Relaxed structures from a DFT study of these cases:
- Ru (P63/mmc)
- pseudomorphic Ru on bare θ-TaN(0001), ending in Ta

They can include metastable forms and reference structures, such as a clean host or a free molecule. Learned potentials proposed many of the starting structures, and made any amorphous part.

Whole layers (N3RuTa4, net moment 0.9 μB), relaxed in r2SCAN+rVV10 with the first 3 atoms held:
8
Lattice="2.5375 -1.465 0 0 2.93 0 0 0 30.6" pbc="T T F"
Ta 0 0 2
N 0.846 1.465 3.44
Ta 0 0 4.88
N 0.846 1.465 6.323
Ta 0 0 7.767
N 0.846 1.465 9.176
Ta 0 0 10.666
Ru 1.692 0 12.638

Whole layers (N3RuTa4, net moment 0.4 μB), relaxed in r2SCAN+rVV10 with the first 3 atoms held:
8
Lattice="2.5375 -1.465 0 0 2.93 0 0 0 30.6" pbc="T T F"
Ta 0 0 2
N 0.846 1.465 3.44
Ta 0 0 4.88
N 0.846 1.465 6.314
Ta 0 0 7.767
N 0.846 1.465 9.175
Ta 0 0 10.68
Ru 0 0 13.054

Whole layers (N3RuTa4, net moment 0.3 μB), relaxed in r2SCAN+rVV10 with the first 3 atoms held:
8
Lattice="2.5375 -1.465 0 0 2.93 0 0 0 30.6" pbc="T T F"
Ta 0 0 2
N 0.846 1.465 3.44
Ta 0 0 4.88
N 0.846 1.465 6.314
Ta 0 0 7.768
N 0.846 1.465 9.163
Ta 0 0 10.663
Ru 0.846 1.465 12.658

Whole layers (N3RuTa4), relaxed in PBEsol with the first 3 atoms held:
8
Lattice="2.5375 -1.465 0 0 2.93 0 0 0 30.6" pbc="T T F"
Ta 0 0 2
N 0.846 1.465 3.44
Ta 0 0 4.88
N 0.846 1.465 6.308
Ta 0 0 7.756
N 0.846 1.465 9.143
Ta 0 0 10.639
Ru 0.846 1.465 12.625

Whole layers (N3RuTa4), relaxed in rev-vdW-DF2 with the first 3 atoms held:
8
Lattice="2.5375 -1.465 0 0 2.93 0 0 0 30.6" pbc="T T F"
Ta 0 0 2
N 0.846 1.465 3.44
Ta 0 0 4.88
N 0.846 1.465 6.32
Ta 0 0 7.78
N 0.846 1.465 9.18
Ta 0 0 10.687
Ru 0.846 1.465 12.698

Whole layers (N3RuTa4), relaxed in RPBE with the first 3 atoms held:
8
Lattice="2.5375 -1.465 0 0 2.93 0 0 0 30.6" pbc="T T F"
Ta 0 0 2
N 0.846 1.465 3.44
Ta 0 0 4.88
N 0.846 1.465 6.336
Ta 0 0 7.812
N 0.846 1.465 9.229
Ta 0 0 10.751
Ru 0.846 1.465 12.792

Whole layers (N3Ru2Ta4, net moment 1.3 μB), relaxed in r2SCAN+rVV10 with the first 3 atoms held:
9
Lattice="2.5375 -1.465 0 0 2.93 0 0 0 30.6" pbc="T T F"
Ta 0 0 2
N 0.846 1.465 3.44
Ta 0 0 4.88
N 0.846 1.465 6.318
Ta 2.537 -1.465 7.768
N 0.847 1.465 9.18
Ta 2.525 1.465 10.653
Ru 1.071 1.465 12.908
Ru 1.84 0 14.852

Whole layers (N3Ru2Ta4, net moment 0.3 μB), relaxed in r2SCAN+rVV10 with the first 3 atoms held:
9
Lattice="2.5375 -1.465 0 0 2.93 0 0 0 30.6" pbc="T T F"
Ta 0 0 2
N 0.846 1.465 3.44
Ta 0 0 4.88
N 0.846 1.465 6.327
Ta 2.537 -1.465 7.768
N 0.845 1.465 9.193
Ta 2.537 -1.465 10.649
Ru 1.688 0 12.901
Ru 2.534 1.465 14.812

Whole layers (N3Ru2Ta4, net moment 0.3 μB), relaxed in r2SCAN+rVV10 with the first 3 atoms held:
9
Lattice="2.5375 -1.465 0 0 2.93 0 0 0 30.6" pbc="T T F"
Ta 0 0 2
N 0.846 1.465 3.44
Ta 0 0 4.88
N 0.846 1.465 6.327
Ta 0.002 0 7.767
N 0.845 1.465 9.191
Ta 2.504 1.465 10.651
Ru 2.215 -0.001 12.875
Ru 0.525 -0.001 14.796

Whole layers (N3Ru2Ta4, net moment 0.6 μB), relaxed in r2SCAN+rVV10 with the first 3 atoms held:
9
Lattice="2.5375 -1.465 0 0 2.93 0 0 0 30.6" pbc="T T F"
Ta 0 0 2
N 0.846 1.465 3.44
Ta 0 0 4.88
N 0.846 1.465 6.323
Ta 0 0 7.767
N 0.846 1.465 9.184
Ta 0 0 10.665
Ru 0 0 13.175
Ru 0.846 1.465 15.085

Whole layers (N3Ru2Ta4, net moment 0.3 μB), relaxed in r2SCAN+rVV10 with the first 3 atoms held:
9
Lattice="2.5375 -1.465 0 0 2.93 0 0 0 30.6" pbc="T T F"
Ta 0 0 2
N 0.846 1.465 3.44
Ta 0 0 4.88
N 0.845 1.465 6.318
Ta 2.536 1.465 7.768
N 0.844 1.465 9.179
Ta 2.536 1.465 10.653
Ru 0.837 1.465 12.868
Ru 2.53 1.465 14.782

Whole layers (N3Ru2Ta4, net moment 1.3 μB), relaxed in r2SCAN+rVV10 with the first 3 atoms held:
9
Lattice="2.5375 -1.465 0 0 2.93 0 0 0 30.6" pbc="T T F"
Ta 0 0 2
N 0.846 1.465 3.44
Ta 0 0 4.88
N 0.846 1.465 6.318
Ta 0.001 2.929 7.768
N 0.846 1.465 9.18
Ta 0.007 2.917 10.653
Ru 0.732 1.662 12.909
Ru 1.616 0.132 14.852

Whole layers (N3Ru2Ta4), relaxed in PBEsol with the first 3 atoms held:
9
Lattice="2.5375 -1.465 0 0 2.93 0 0 0 30.6" pbc="T T F"
Ta 0 0 2
N 0.846 1.465 3.44
Ta 0 0 4.88
N 0.846 1.465 6.313
Ta 0 0 7.756
N 0.846 1.465 9.162
Ta 0 0 10.629
Ru 0.846 1.465 12.835
Ru 0 0 14.742

Whole layers (N3Ru2Ta4), relaxed in rev-vdW-DF2 with the first 3 atoms held:
9
Lattice="2.5375 -1.465 0 0 2.93 0 0 0 30.6" pbc="T T F"
Ta 0 0 2
N 0.846 1.465 3.44
Ta 0 0 4.88
N 0.846 1.465 6.325
Ta 0 0 7.781
N 0.846 1.465 9.199
Ta 0 0 10.679
Ru 0.846 1.465 12.906
Ru 0 0 14.839

Whole layers (N3Ru2Ta4), relaxed in RPBE with the first 3 atoms held:
9
Lattice="2.5375 -1.465 0 0 2.93 0 0 0 30.6" pbc="T T F"
Ta 0 0 2
N 0.846 1.465 3.44
Ta 0 0 4.88
N 0.846 1.465 6.341
Ta 2.537 -1.465 7.812
N 0.845 1.465 9.248
Ta 2.537 -1.465 10.741
Ru 0.845 1.465 13.015
Ru 2.537 -1.465 14.972

Whole layers (N3Ru3Ta4, net moment 0.4 μB), relaxed in r2SCAN+rVV10 with the first 3 atoms held:
10
Lattice="2.5375 -1.465 0 0 2.93 0 0 0 30.6" pbc="T T F"
Ta 0 0 2
N 0.846 1.465 3.44
Ta 0 0 4.88
N 0.846 1.465 6.316
Ta 2.537 -1.465 7.767
N 0.846 1.465 9.169
Ta 2.537 -1.465 10.654
Ru 0.846 1.465 12.752
Ru 2.537 -1.465 14.904
Ru 1.691 0 16.827

Whole layers (N3Ru3Ta4, net moment 0.3 μB), relaxed in r2SCAN+rVV10 with the first 3 atoms held:
10
Lattice="2.5375 -1.465 0 0 2.93 0 0 0 30.6" pbc="T T F"
Ta 0 0 2
N 0.846 1.465 3.44
Ta 0 0 4.88
N 0.846 1.465 6.318
Ta 0 0 7.767
N 0.845 1.466 9.18
Ta 2.537 -1.464 10.65
Ru 0.846 1.464 12.872
Ru 0 2.929 14.898
Ru 0.846 1.465 16.794

Whole layers (N3Ru3Ta4, net moment 0.3 μB), relaxed in r2SCAN+rVV10 with the first 3 atoms held:
10
Lattice="2.5375 -1.465 0 0 2.93 0 0 0 30.6" pbc="T T F"
Ta 0 0 2
N 0.846 1.465 3.44
Ta 0 0 4.88
N 0.846 1.465 6.323
Ta 0 2.93 7.768
N 0.846 1.464 9.19
Ta 0 2.929 10.65
Ru 1.69 0 12.897
Ru 2.536 1.465 14.917
Ru 1.69 0 16.818

Whole layers (N3Ru3Ta4, net moment 0.3 μB), relaxed in r2SCAN+rVV10 with the first 3 atoms held:
10
Lattice="2.5375 -1.465 0 0 2.93 0 0 0 30.6" pbc="T T F"
Ta 0 0 2
N 0.846 1.465 3.44
Ta 0 0 4.88
N 0.846 1.465 6.316
Ta 0 0 7.767
N 0.846 1.465 9.171
Ta 2.536 1.465 10.655
Ru 0.869 1.465 12.782
Ru 1.692 0 14.948
Ru 0.007 0 16.863

Whole layers (N3Ru3Ta4, net moment 0.3 μB), relaxed in r2SCAN+rVV10 with the first 3 atoms held:
10
Lattice="2.5375 -1.465 0 0 2.93 0 0 0 30.6" pbc="T T F"
Ta 0 0 2
N 0.846 1.465 3.44
Ta 0 0 4.88
N 0.847 1.465 6.323
Ta 0.001 0 7.767
N 0.849 1.465 9.189
Ta 0.017 0 10.65
Ru 1.589 0 12.894
Ru 2.454 1.465 14.915
Ru 1.615 0 16.817

Whole layers (N3Ru3Ta4, net moment 0.3 μB), relaxed in r2SCAN+rVV10 with the first 3 atoms held:
10
Lattice="2.5375 -1.465 0 0 2.93 0 0 0 30.6" pbc="T T F"
Ta 0 0 2
N 0.846 1.465 3.44
Ta 0 0 4.88
N 0.846 1.465 6.317
Ta 2.537 -1.465 7.768
N 0.845 1.465 9.178
Ta 2.537 -1.465 10.651
Ru 0.836 1.462 12.864
Ru 1.684 -0.002 14.924
Ru 0.838 1.463 16.811

Whole layers (N3Ru3Ta4), relaxed in PBEsol with the first 3 atoms held:
10
Lattice="2.5375 -1.465 0 0 2.93 0 0 0 30.6" pbc="T T F"
Ta 0 0 2
N 0.846 1.465 3.44
Ta 0 0 4.88
N 0.846 1.465 6.313
Ta 0 0 7.756
N 0.846 1.465 9.162
Ta 0 0 10.625
Ru 0.846 1.465 12.829
Ru 0 0 14.854
Ru 0.846 1.465 16.744

Whole layers (N3Ru3Ta4), relaxed in rev-vdW-DF2 with the first 3 atoms held:
10
Lattice="2.5375 -1.465 0 0 2.93 0 0 0 30.6" pbc="T T F"
Ta 0 0 2
N 0.846 1.465 3.44
Ta 0 0 4.88
N 0.846 1.465 6.325
Ta 0 0 7.78
N 0.846 1.465 9.199
Ta 0 0 10.675
Ru 0.846 1.465 12.9
Ru 0 0 14.949
Ru 0.846 1.465 16.868

Whole layers (N3Ru3Ta4), relaxed in RPBE with the first 3 atoms held:
10
Lattice="2.5375 -1.465 0 0 2.93 0 0 0 30.6" pbc="T T F"
Ta 0 0 2
N 0.846 1.465 3.44
Ta 0 0 4.88
N 0.846 1.465 6.341
Ta 0 0 7.811
N 0.846 1.465 9.248
Ta 0 0 10.738
Ru 0.846 1.465 13.012
Ru 0 0 15.085
Ru 0.846 1.465 17.037
